Relaxed structures from a DFT study of gaseous RuF(OH); name: fluoro(hydroxo)ruthenium

They can include metastable forms and fragments. An ion may have rearranged or come apart. Learned potentials proposed many of the starting structures.

The neutral form of RuF(OH) (1 F, 1 H, 1 O and 1 Ru atoms, quintet), relaxed in ωB97X-D3(BJ):
4
pbc="F F F"
Ru -0.21 0.381 0.483
F -0.326 1.732 1.802
O -0.088 -0.969 -0.835
H 0.625 -1.144 -1.451

The cation of RuF(OH) (1 F, 1 H, 1 O and 1 Ru atoms, charge +1, quartet), relaxed in ωB97X-D3(BJ):
4
pbc="F F F"
Ru -0.486 0.822 -0.099
F -0.058 1.292 1.573
O -0.059 -0.722 -0.865
H 0.602 -1.391 -0.609

The anion of RuF(OH) (1 F, 1 H, 1 O and 1 Ru atoms, charge -1, quartet), relaxed in ωB97X-D3(BJ):
4
pbc="F F F"
Ru -0.209 0.362 0.454
F -0.301 1.761 1.824
O -0.165 -1.056 -0.907
H 0.676 -1.067 -1.371
